Relaxed structures: amorphous SiO2/HfO2 with an oxide layer of 75% Ti and 25% B

Each slab has the added oxide between SiO2 below and HfO2 above. Learned potentials melted, quenched and relaxed it. DFT then relaxed only its middle, for up to 12 steps.

A slab (B2Hf24O111Si24Ti6), relaxed in r2SCAN:
167
Lattice="10.5 0 0 0 10.5 0 0 0 29" pbc="T T F"
O 8.543 4.627 5.339
O 1.223 1.496 5.37
O 0.797 4.043 5.363
O 10.306 6.548 5.361
O 5.775 4.204 5.6
O 3.434 2.932 5.654
O 0.224 9.252 5.699
Si 10.056 5 5.843
Si 1.808 2.898 5.979
Si 1.114 0.074 6.151
Si 7.151 4.893 6.163
O 6.842 6.506 6.195
O 2.092 7.518 6.191
Si 0.482 7.724 6.243
O 2.669 10.062 6.205
O 4.549 8.046 6.501
Si 4.738 3.371 6.557
Si 3.081 8.616 6.839
Si 5.918 7.465 7.132
O 5.706 2.26 7.327
O 0.391 0.531 7.519
O 10.038 4.964 7.474
O 1.788 3.089 7.616
O 7.397 4.171 7.61
O 6.677 8.809 7.614
O 8.363 1.619 7.704
O 4.088 4.281 7.753
O 0.072 7.45 7.819
Si 7.131 2.637 8.094
Si 9.507 0.617 8.327
O 5.611 6.534 8.424
O 2.691 8.867 8.404
O 8.942 9.605 8.432
Si 2.647 4.184 8.489
O 1.87 5.605 8.478
Si 0.286 5.98 8.499
Si 7.537 9.067 8.959
O 7.251 2.592 9.717
O 9.593 1.123 9.874
O 10.038 6.055 9.908
Si 5.913 6.91 9.938
O 7.339 7.737 9.89
Si 3.392 8.809 9.917
O 2.708 3.724 10.029
O 6.825 10.187 9.959
O 4.506 7.653 10.29
O 4.241 10.116 10.438
Si 8.639 2.251 10.546
O 9.574 3.557 10.491
O 2.069 8.56 10.807
O 6.218 5.638 10.858
Si 9.892 4.995 11.114
Si 5.707 10.293 11.167
Si 2.3 4.109 11.537
O 0.892 4.914 11.723
O 5.727 1.279 11.835
O 8.206 1.926 12.076
O 8.666 5.416 12.091
O 3.462 5.03 12.175
Si 7.029 5.36 12.231
O 6.013 9.151 12.345
O 2.237 2.719 12.379
Ti 1.938 8.386 12.594
Si 6.727 2.231 12.72
O 6.563 3.87 12.681
O 3.186 7.199 13.09
B 3.618 5.926 13.189
O 6.615 6.593 13.228
O 0.328 7.986 13.28
O 2.467 9.913 13.32
Si 6.727 8.229 13.502
O 8.322 8.499 13.476
Si 2.222 2.832 13.984
O 6.52 1.813 14.268
O 4.258 5.565 14.339
Si 9.636 8.137 14.346
O 1.369 4.172 14.373
O 4.137 0.315 14.644
O 3.731 3.003 14.646
B 3.034 10.045 14.555
O 1.564 1.587 14.767
O 6.243 8.475 15.039
O 9.559 6.658 15.104
Ti 5.173 1.529 15.489
O 9.79 9.243 15.515
O 2.534 9.35 15.649
Ti 4.166 4.543 15.787
Hf 0.566 5.108 15.886
O 2.168 6.483 16.025
O 8.982 4.609 16.213
O 6.202 5.475 16.218
Ti 7.904 6.076 16.181
O 5.291 3.221 16.51
O 5.87 0.396 16.686
Hf 1.667 1.806 16.704
O 2.564 3.901 16.773
O 0.182 3.148 16.907
Ti 2.536 8.006 16.87
Hf 6.249 8.995 16.983
O 8 7.763 17.12
O 3.476 1.177 17.37
O 4.423 8.128 17.395
Hf 9.663 9.244 17.467
O 0.478 0.407 17.631
O 0.805 8.077 17.618
O 4.226 5.445 17.873
O 7.928 10.23 17.913
O 0.486 5.419 17.953
Hf 6.069 4.32 18.081
O 7.824 5.476 18.093
Hf 9.403 4.029 18.273
O 7.439 2.889 18.386
Ti 2.932 4.115 18.637
O 1.965 2.566 18.98
O 4.525 3.212 19.123
O 2.614 7.691 19.145
O 6.213 8.076 19.145
Hf 7.823 1.138 19.339
Hf 4.065 1.235 19.258
Hf 4.468 7 19.252
O 9.52 7.967 19.32
O 9.625 2.445 19.449
Hf 0.751 6.822 19.355
Hf 0.647 1.103 19.549
Hf 7.844 6.928 19.498
O 5.903 0.503 19.785
O 2.476 0.164 19.945
O 2.385 5.284 19.913
O 5.981 5.527 19.865
O 9.48 0.012 19.971
O 9.473 5.401 19.962
O 0.71 1.387 21.562
O 4.217 1.383 21.556
O 7.722 1.383 21.557
O 0.72 6.639 21.57
O 4.226 6.638 21.562
O 7.721 6.636 21.566
O 4.221 4.11 21.747
O 0.718 4.112 21.76
O 7.72 4.108 21.756
O 0.716 9.358 21.762
O 4.217 9.358 21.756
O 7.72 9.355 21.758
Hf 2.471 5.229 22.046
Hf 5.971 5.227 22.044
Hf 2.466 10.475 22.045
Hf 5.969 10.472 22.039
Hf 9.466 10.475 22.046
Hf 9.468 5.228 22.052
Hf 0.717 2.64 23.146
Hf 4.219 2.64 23.138
Hf 7.717 2.635 23.143
Hf 4.219 7.889 23.149
Hf 0.718 7.891 23.156
Hf 7.718 7.888 23.152
O 2.466 1.348 23.513
O 5.969 1.344 23.508
O 9.464 1.345 23.519
O 2.477 6.597 23.521
O 5.97 6.594 23.522
O 9.467 6.596 23.528
O 2.472 3.788 23.568
O 5.965 3.786 23.569
O 9.466 3.787 23.576
O 2.468 9.04 23.576
O 5.968 9.037 23.572
O 9.466 9.039 23.58

A slab (B2Hf24O111Si24Ti6), relaxed in r2SCAN:
167
Lattice="10.5 0 0 0 10.5 0 0 0 29" pbc="T T F"
O 4.267 8.167 5.302
O 4.216 2.88 5.431
O 5.078 5.465 5.356
O 3.462 0.288 5.545
O 9.48 2.924 5.742
O 1.594 2.156 5.825
O 6.843 3.628 5.795
O 1.657 8.867 5.941
Si 5.203 6.975 5.981
Si 3.172 1.799 6.102
Si 5.261 3.991 6.056
O 6.788 7.422 6.084
Si 3.259 9.254 6.053
O 10.28 0.239 6.178
O 8.656 5.58 6.265
O 9.494 8.159 6.314
Si 0.085 1.847 6.374
Si 8.335 3.964 6.369
Si 8.275 7.118 6.746
Si 0.212 9.227 6.665
O 4.516 6.729 7.421
O 3.715 9.208 7.623
O 3.427 1.845 7.713
O 4.916 3.97 7.668
O 0.013 2.103 7.975
O 8.313 3.641 7.95
O 0.502 9.185 8.283
O 8.092 7.309 8.366
Si 3.869 7.798 8.421
Si 4.4 2.756 8.641
Si 9.313 2.744 8.843
O 2.362 7.375 8.849
O 5.733 1.923 9.036
O 8.373 1.504 9.403
Si 1.167 8.309 9.427
O 4.757 7.778 9.789
Si 8.804 7.185 9.864
O 10.435 7.349 9.913
O 3.694 3.308 9.989
O 9.817 3.659 10.05
Si 6.941 1.864 10.093
O 1.803 9.5 10.333
O 8.375 5.77 10.541
O 1.611 1.901 10.696
O 7.254 3.327 10.773
O 8.255 8.345 10.904
Si 8.615 4.228 10.983
Si 2.101 0.39 11.121
O 3.718 0.658 11.103
O 6.417 0.7 11.095
Si 2.584 3.15 11.183
O 1.962 4.63 11.411
Si 4.561 7.63 11.401
O 3.109 7.011 11.716
Si 5.067 0.189 11.838
O 4.81 9.101 11.987
O 5.679 6.743 12.193
O 1.413 0.081 12.531
O 9.154 3.992 12.486
Si 2.197 5.868 12.462
Si 8.349 8.504 12.511
O 3.161 2.782 12.687
O 0.774 6.494 12.873
O 7.184 9.404 13.129
O 8.101 7.007 13.217
O 9.78 8.824 13.196
O 6.849 4.695 13.279
O 5.305 0.67 13.385
Si 6.595 6.265 13.42
Si 8.238 4.026 13.817
O 2.913 5.456 13.847
B 2.57 2.897 13.922
O 1.17 2.867 14.022
Ti 0.729 10.051 14.096
Si 6.224 10.121 14.22
Hf 10.088 6.98 14.384
O 7.817 2.66 14.512
O 10.388 1.004 14.664
O 9.029 4.995 14.861
O 2.412 10.174 14.854
B 0.429 2.226 14.998
O 6.177 6.49 14.965
O 3.229 3.106 15.097
O 5.252 9.242 15.183
O 7.178 0.21 15.392
O 0.381 8.668 15.481
Hf 2.585 4.931 15.744
O 0.772 5.807 15.868
O 9.017 7.213 16.04
Hf 6.839 2.151 16.147
O 0.207 2.752 16.235
Ti 3.548 10.415 16.182
O 4.93 1.217 16.372
O 4.008 6.021 16.543
O 5.56 3.788 16.638
Ti 5.769 5.788 16.602
Hf 9.464 5.394 16.887
Hf 6.222 9.511 17.046
Ti 9.915 8.834 17.096
O 9.786 0.261 17.253
O 2.579 1.059 17.313
O 8.231 2.951 17.318
O 8.034 8.837 17.447
O 4.038 9.113 17.399
O 7.51 5.41 17.602
O 2.6 3.974 17.719
O 6.996 0.745 17.815
Ti 9.871 1.953 17.772
O 5.93 7.365 17.817
Hf 4.161 2.597 17.869
O 9.79 7.144 18.263
O 10.013 4.141 18.5
O 0.986 9.187 18.527
O 4.474 0.821 18.967
Ti 4.431 8.005 19.04
O 0.671 1.87 19.11
O 5.89 2.954 19.135
Hf 7.728 7.64 19.131
Hf 2.326 0.473 19.214
Hf 7.722 3.964 19.198
Hf 1.415 3.932 19.352
O 6.132 9.2 19.369
Hf 6.346 0.925 19.622
O 1.209 5.897 19.616
O 3.961 6.447 19.594
O 3.009 2.493 19.787
Hf 0.516 7.707 19.775
O 8.383 2.189 19.85
O 9.015 8.945 19.933
O 3.244 9.229 19.924
O 8.295 5.825 19.957
O 2.038 0.578 21.486
O 7.288 0.575 21.487
O 2.038 4.076 21.488
O 7.286 4.077 21.488
O 2.038 7.577 21.485
O 7.289 7.573 21.485
O 4.566 0.578 21.687
O 9.818 0.574 21.686
O 4.566 4.08 21.686
O 9.816 4.072 21.687
O 4.567 7.578 21.684
O 9.817 7.575 21.684
Hf 3.456 2.328 21.971
Hf 8.705 2.323 21.972
Hf 3.455 5.829 21.971
Hf 8.706 5.824 21.971
Hf 3.456 9.327 21.971
Hf 8.707 9.326 21.971
Hf 0.794 0.573 23.074
Hf 6.041 0.576 23.073
Hf 0.792 4.072 23.074
Hf 6.041 4.077 23.075
Hf 0.791 7.573 23.072
Hf 6.043 7.576 23.073
O 2.09 2.325 23.444
O 7.336 2.325 23.443
O 2.09 5.827 23.445
O 7.34 5.828 23.445
O 2.09 9.325 23.444
O 7.338 9.328 23.443
O 4.896 2.329 23.499
O 10.148 2.322 23.499
O 4.898 5.83 23.498
O 10.149 5.824 23.496
O 4.898 9.326 23.498
O 10.148 9.323 23.498

A slab (B2Hf24O111Si24Ti6), relaxed in r2SCAN:
167
Lattice="10.5 0 0 0 10.5 0 0 0 29" pbc="T T F"
O 6.141 0.869 5.293
O 4.824 8.987 5.414
O 6.362 3.542 5.52
O 5.346 5.989 5.471
O 8.602 1.873 5.58
O 3.577 0.885 5.913
Si 7.016 2.098 5.92
Si 4.957 0.007 6.021
O 10.083 3.88 6.043
O 0.947 1.643 6.054
O 1.465 5.712 6.147
O 9.335 6.486 6.104
Si 5.143 7.518 6.081
Si 9.977 2.309 6.389
Si 5.979 4.816 6.45
Si 10.425 5.354 6.599
O 6.708 7.78 6.561
Si 2.174 0.802 6.734
O 1.809 9.721 6.706
O 3.753 7.246 6.944
Si 7.979 6.825 6.979
O 7.331 5.355 7.169
Si 2.366 6.455 7.298
O 6.782 2.084 7.533
O 5.356 10.391 7.619
O 5.014 4.557 7.73
O 1.222 7.476 7.843
O 9.706 1.882 7.935
Si 1.21 9.049 8.053
O 10.347 5.186 8.215
O 2.41 1.189 8.33
O 8.545 7.534 8.299
O 10.334 9.829 8.329
Si 6.513 0.741 8.39
O 2.702 5.34 8.425
O 7.905 10.429 8.408
Si 9.359 0.531 8.77
Si 4.13 4.897 9.046
O 2.122 9.305 9.355
Si 2.549 0.317 9.714
Si 0.162 5.385 9.771
O 6.264 1.075 9.943
O 4.016 3.533 9.861
Si 8.345 7.065 9.885
O 4.473 6.148 10.005
O 3.99 0.122 10.349
O 9.566 0.931 10.348
O 0.815 4.021 10.322
O 9.147 5.708 10.254
O 6.842 6.729 10.379
O 1.072 6.558 10.53
O 1.625 0.972 10.851
O 8.902 8.209 10.895
Si 5.228 0.748 11.142
Si 5.577 6.186 11.196
Si 0.171 1.142 11.536
Si 4.251 3.535 11.459
O 5.467 4.624 11.757
O 4.822 2.125 11.855
Si 1.187 3.827 11.894
O 2.792 3.731 12.123
Si 1.209 6.636 12.158
O 0.273 2.581 12.315
O 5.675 10.357 12.393
O 5.217 7.089 12.496
Si 9.11 7.869 12.481
O 0.747 5.165 12.715
O 2.678 6.963 12.724
O 10.422 0.172 12.792
O 0.216 7.742 12.799
O 8.474 6.441 12.916
O 8.412 8.983 13.386
Si 4.033 6.686 13.568
O 7.507 4.038 13.919
O 7.664 1.083 13.994
O 4.262 5.145 14.023
Ti 9.106 0.009 14.076
Ti 6.021 0.382 14.148
O 5.24 2.406 14.325
Ti 5.804 4.269 14.505
Ti 8.37 5.523 14.491
O 6.157 9.285 14.882
O 4.059 7.458 15.007
O 6.641 5.955 15.224
O 8.932 7.39 15.527
B 5.339 2.283 15.707
O 9.729 5.015 15.659
O 9.378 10.224 15.803
Hf 7.096 7.916 15.986
O 5.456 0.988 16.079
O 2.232 6.348 16.051
B 3.503 6.846 16.14
Hf 0.329 6.942 16.249
O 5.512 3.531 16.291
O 9.139 2.362 17.035
O 4.234 6.715 17.303
Ti 9.395 4.038 17.354
O 0.836 8.497 17.354
O 7.202 9.354 17.45
Hf 8.901 0.266 17.71
O 0.813 3.604 17.661
O 6.938 6.853 17.71
O 3.832 9.232 17.731
O 0.411 0.745 17.935
O 3.65 1.27 17.88
O 7.531 4.323 17.853
O 3.647 4.288 18.048
Hf 5.667 5.139 18.042
O 0.152 6.049 17.958
Hf 5.445 0.08 18.103
O 7.146 1.29 18.067
Hf 2.139 10.296 18.23
Ti 1.96 4.85 18.456
O 9.205 9.062 18.985
Hf 0.362 2.336 19.305
Hf 7.535 2.78 19.339
O 9.368 3.751 19.348
Hf 0.263 7.688 19.3
Hf 3.913 7.82 19.253
Hf 7.46 7.964 19.3
Hf 3.828 2.61 19.375
O 5.653 3.646 19.427
O 5.622 8.958 19.491
O 2.131 6.398 19.614
O 2.068 8.908 19.636
O 9.079 1.244 19.743
O 5.403 6.341 19.713
O 2.095 1.149 19.819
O 5.328 1.139 19.819
O 1.992 3.685 19.832
O 9.006 6.688 19.846
O 0.301 2.355 21.433
O 3.794 2.358 21.431
O 7.302 2.355 21.43
O 0.3 7.604 21.428
O 3.794 7.607 21.428
O 7.302 7.605 21.426
O 0.305 5.077 21.624
O 3.802 5.081 21.623
O 7.304 5.079 21.618
O 0.304 10.328 21.623
O 3.802 10.332 21.622
O 7.304 10.33 21.624
Hf 2.052 0.949 21.916
Hf 5.554 0.947 21.914
Hf 9.055 0.946 21.916
Hf 2.053 6.198 21.915
Hf 5.555 6.197 21.909
Hf 9.055 6.196 21.911
Hf 0.304 3.611 23.017
Hf 3.803 3.614 23.015
Hf 7.305 3.613 23.011
Hf 0.303 8.86 23.013
Hf 3.802 8.864 23.012
Hf 7.304 8.859 23.011
O 2.052 2.322 23.388
O 5.552 2.322 23.382
O 9.054 2.319 23.386
O 2.055 4.764 23.444
O 5.556 4.763 23.438
O 9.052 4.762 23.44
O 2.05 7.571 23.384
O 5.553 7.571 23.377
O 9.052 7.568 23.381
O 2.054 10.013 23.442
O 5.553 10.011 23.441
O 9.054 10.01 23.443

A slab (B2Hf24O111Si24Ti6), relaxed in r2SCAN:
167
Lattice="10.5 0 0 0 10.5 0 0 0 29" pbc="T T F"
O 1.266 4.502 5.318
O 0.423 7.21 5.427
O 9.204 5.132 5.495
O 2.024 1.841 5.643
O 6.231 4.824 5.683
O 1.295 9.807 5.711
O 7.524 7.031 5.752
O 6.347 9.361 5.833
Si 0.225 5.643 5.883
O 9.134 9.117 5.866
O 3.734 3.728 6.027
Si 2.143 3.384 6.147
Si 7.704 5.474 6.089
Si 0.193 8.676 6.151
O 3.873 10.435 6.235
Si 7.675 8.526 6.313
Si 2.305 0.413 6.377
Si 4.957 4.532 6.711
Si 5.14 9.681 6.908
O 4.251 5.845 7.35
O 0.579 5.734 7.476
O 7.866 5.01 7.638
O 4.654 8.32 7.647
O 1.551 3.405 7.689
O 0.396 8.59 7.743
O 5.615 3.677 7.928
O 7.579 8.41 7.939
O 2.048 0.667 7.961
O 5.914 10.472 8.11
O 7.849 2.363 8.377
Si 4.088 7.032 8.437
Si 7.139 3.821 8.457
Si 1.022 4.642 8.601
O 2.556 7.418 8.788
Si 7.001 9.549 8.933
Si 1.189 8.236 9.091
O 8.357 10.491 9.211
O 10.143 4.767 9.531
O 5.249 6.634 9.536
Si 2.112 0.504 9.579
Si 8.157 1.515 9.744
O 2.216 4.789 9.689
O 1.448 9.569 9.922
O 6.883 4.408 9.958
O 0.145 7.299 9.974
O 1.23 1.714 10.122
O 8.045 6.633 10.072
Si 6.552 5.976 10.315
Si 9.583 6.109 10.332
O 6.45 9.194 10.402
O 3.485 0.521 10.476
O 9.308 2.275 10.586
O 6.872 1.339 10.748
Si 0.27 2.23 11.303
Si 2.189 4.697 11.324
Si 6.662 10.406 11.503
O 1.008 3.623 11.779
O 2.004 6.217 11.849
O 3.646 4.229 11.894
O 9.512 5.642 11.905
O 6.056 6.064 11.854
Si 3.714 0.1 12.054
O 2.95 9.226 12.369
O 7.998 10.088 12.366
O 5.311 10.458 12.36
O 0.095 1.126 12.485
O 0.179 8.807 12.733
Ti 4.749 5.322 12.87
O 3.266 1.293 13.107
Hf 1.884 7.748 13.115
Ti 9.645 10.2 13.122
Si 9.718 5.272 13.453
O 3.868 6.839 13.769
O 9.666 3.747 13.963
O 5.758 4.503 14.027
O 0.538 6.092 13.996
B 4.776 7.645 14.45
O 8.635 6.033 14.464
O 4.501 8.952 14.635
Ti 3.571 2.019 14.731
O 9.044 0.733 14.813
O 9.067 8.712 14.807
O 3.147 3.886 14.905
O 5.932 7.144 14.935
O 5.376 1.664 15.117
O 1.321 8.165 15.123
Ti 10.294 7.307 15.273
Hf 6.915 5.524 15.395
Si 8.706 9.955 15.746
Hf 9.378 2.938 15.774
O 3.223 0.671 15.91
O 7.334 3.423 15.873
Hf 5.086 10.229 15.942
O 0.59 1.917 16.147
O 7.166 10.007 16.317
Si 3.511 4.291 16.437
O 5.061 4.894 16.642
Ti 5.866 2.811 16.755
O 3.897 2.768 16.984
O 9.683 4.362 17.061
O 10.242 7.012 17.074
O 9.57 9.87 17.138
O 7.441 5.969 17.31
O 2.428 4.874 17.427
O 4.21 9.527 17.56
Ti 0.278 1.198 17.704
O 8.94 1.738 17.658
O 5.753 1.149 17.778
O 1.592 10.328 17.82
Hf 3.241 0.979 18.157
Hf 0.612 8.551 18.214
Hf 7.718 0.271 18.31
O 6.286 3.52 18.445
Hf 9.309 5.676 18.535
O 1.494 2.245 18.623
Hf 5.956 5.621 18.708
O 2.269 7.708 18.724
O 5.478 7.474 18.808
Hf 2.258 4.078 19.299
Hf 3.946 8.506 19.264
O 9.711 7.622 19.418
O 3.757 2.445 19.526
O 7.973 9.269 19.514
O 0.455 4.991 19.672
O 10.374 9.857 19.709
O 4.042 5.08 19.772
O 7.62 5.373 19.79
O 3.924 10.444 19.843
O 7.313 1.244 19.943
Hf 5.679 2.337 19.897
B 9.255 8.883 20.001
O 2.18 3.715 21.477
O 5.684 3.707 21.48
O 9.18 3.71 21.477
O 2.175 8.961 21.477
O 5.682 8.958 21.482
O 9.172 8.961 21.48
O 2.181 0.986 21.678
O 5.681 0.982 21.685
O 9.179 0.986 21.681
O 2.179 6.238 21.662
O 5.678 6.232 21.67
O 9.176 6.235 21.667
Hf 0.427 5.12 21.955
Hf 3.926 5.118 21.96
Hf 7.428 5.116 21.96
Hf 0.428 10.371 21.966
Hf 3.929 10.371 21.972
Hf 7.43 10.369 21.973
Hf 2.181 2.457 23.063
Hf 5.682 2.454 23.067
Hf 9.182 2.456 23.065
Hf 2.177 7.702 23.056
Hf 5.679 7.699 23.06
Hf 9.177 7.7 23.059
O 0.43 3.746 23.428
O 3.928 3.745 23.432
O 7.433 3.744 23.435
O 0.424 8.991 23.431
O 3.923 8.989 23.434
O 7.426 8.988 23.44
O 0.432 1.305 23.494
O 3.93 1.305 23.499
O 7.432 1.303 23.501
O 3.925 6.55 23.486
O 7.427 6.548 23.487
O 0.428 6.55 23.482

A slab (B2Hf24O111Si24Ti6), relaxed in r2SCAN:
167
Lattice="10.5 0 0 0 10.5 0 0 0 29" pbc="T T F"
O 4.432 2.27 5.248
O 1.666 3.479 5.365
O 6.175 0.134 5.534
O 9.395 3.806 5.593
O 7.003 2.709 5.666
O 8.606 9.774 5.917
Si 5.783 1.675 5.976
Si 3.135 2.977 5.981
O 7.207 5.324 6.208
O 6.801 7.912 6.19
O 0.163 8.031 6.24
Si 0.353 3.848 6.317
Si 7.929 3.869 6.319
Si 7.053 9.508 6.36
O 0.58 0.2 6.474
O 3.737 4.37 6.546
O 2.503 6.864 6.693
Si 10.016 9.482 6.657
O 0.433 5.36 6.933
O 2.725 1.775 6.987
Si 6.63 6.561 7.095
Si 0.928 6.899 7.146
Si 3.577 5.791 7.292
O 5.041 6.431 7.384
Si 1.262 1.297 7.477
O 0.365 2.667 7.463
O 5.627 1.62 7.61
O 8.175 3.65 7.906
O 6.676 9.743 7.933
O 9.646 9.429 8.225
O 7.392 6.573 8.54
Si 6.426 0.661 8.668
O 2.892 5.455 8.724
O 0.65 7.372 8.701
O 1.536 0.612 8.905
O 7.923 1.244 8.93
Si 8.167 2.807 9.284
Si 10.223 8.51 9.437
O 5.534 0.521 9.972
Si 8.151 6.482 9.988
O 4.923 4.807 10.066
Si 3.332 4.865 10.135
O 9.483 2.84 10.219
O 8.939 7.875 10.2
O 7.033 3.436 10.27
O 9.299 5.362 10.317
Si 1.635 0.101 10.415
O 2.753 3.368 10.377
O 0.588 9.368 10.514
O 3.151 10.104 10.741
Si 6.203 4.617 10.999
O 6.99 6.041 11.035
Si 4.616 0.109 11.212
Si 9.652 4.083 11.257
O 2.838 5.862 11.294
O 1.28 1.371 11.362
Si 1.798 2.889 11.598
O 0.678 4.032 11.734
O 5.424 9.483 12.026
O 4.49 1.389 12.184
O 5.747 4.204 12.493
O 8.829 3.961 12.659
Si 3.102 6.572 12.7
O 4.623 7.122 12.752
O 2.574 2.916 13.015
O 2.041 7.746 12.976
Si 5.563 8.372 13.157
O 7.069 7.858 13.367
Si 3.603 1.771 13.482
O 9.792 7.936 13.514
O 2.752 0.475 13.92
O 3.017 5.485 13.903
Ti 5.657 3.876 14.255
Si 8.724 4.086 14.289
Ti 0.88 7.934 14.365
O 4.576 2.379 14.637
O 8.587 5.663 14.636
Ti 8.37 7.434 14.576
O 7.321 3.347 14.729
O 5.061 8.857 14.657
B 2.252 5.392 15.05
O 5.432 5.399 15.127
B 2.66 10.267 15.095
O 9.881 3.439 15.212
O 1.208 6.289 15.196
O 1.692 9.342 15.243
O 7.214 10.499 15.531
O 10.085 0.806 15.931
O 2.675 4.446 15.941
Hf 5.18 7.146 15.931
O 9.684 8.4 15.931
O 3.592 0.056 16.06
O 7.137 7.689 16.11
Ti 5.423 10.345 16.148
Ti 8.821 10.209 16.328
O 3.404 7.604 16.743
Hf 10.053 2.622 16.987
O 5.495 9.096 17.45
Hf 2.892 3.251 17.474
O 5.503 1.118 17.58
O 1.713 1.562 17.622
O 8.363 1.248 17.674
O 4.981 3.719 17.742
O 8.476 3.745 17.748
O 0.931 3.898 17.756
O 5.531 6.457 17.822
Hf 10.264 7.652 17.784
O 1.406 6.536 17.949
O 8.593 6.521 17.913
Hf 6.734 2.758 18.112
O 8.82 9.199 18.152
Ti 2.753 7.877 18.347
Hf 7.026 7.857 18.274
O 1.109 9.064 18.413
Hf 1.729 0.371 19.22
O 3.071 4.29 19.216
O 3.398 9.484 19.192
Hf 5.053 0.072 19.327
Hf 4.961 5.242 19.303
Hf 8.434 0.231 19.436
Hf 1.187 5.133 19.434
Hf 8.513 5.152 19.426
O 6.698 4.136 19.594
O 6.763 9.446 19.621
O 10.313 1.013 19.729
O 3.43 6.793 19.744
O 3.436 1.436 19.795
O 6.807 1.52 19.8
O 10.231 6.729 19.826
O 10.108 4.095 19.918
O 6.864 6.664 19.899
O 1.552 0.286 21.48
O 5.053 0.29 21.479
O 8.559 0.286 21.48
O 1.55 5.536 21.48
O 5.05 5.539 21.479
O 8.559 5.538 21.48
O 1.551 2.815 21.676
O 5.048 2.817 21.672
O 8.549 2.815 21.677
O 1.548 8.064 21.679
O 5.047 8.066 21.676
O 8.545 8.064 21.678
Hf 3.299 1.703 21.963
Hf 6.798 1.705 21.964
Hf 10.3 1.701 21.963
Hf 3.297 6.954 21.965
Hf 6.796 6.953 21.966
Hf 10.297 6.951 21.966
Hf 1.551 4.288 23.065
Hf 5.048 4.289 23.063
Hf 8.552 4.288 23.064
Hf 1.549 9.539 23.065
Hf 5.048 9.539 23.064
Hf 8.549 9.538 23.065
O 3.298 0.334 23.436
O 6.8 0.333 23.434
O 10.3 0.332 23.438
O 3.298 5.584 23.438
O 6.8 5.582 23.435
O 10.301 5.583 23.44
O 3.301 3.142 23.489
O 6.797 3.143 23.489
O 10.3 3.142 23.487
O 3.299 8.394 23.49
O 6.794 8.392 23.492
O 10.296 8.392 23.49
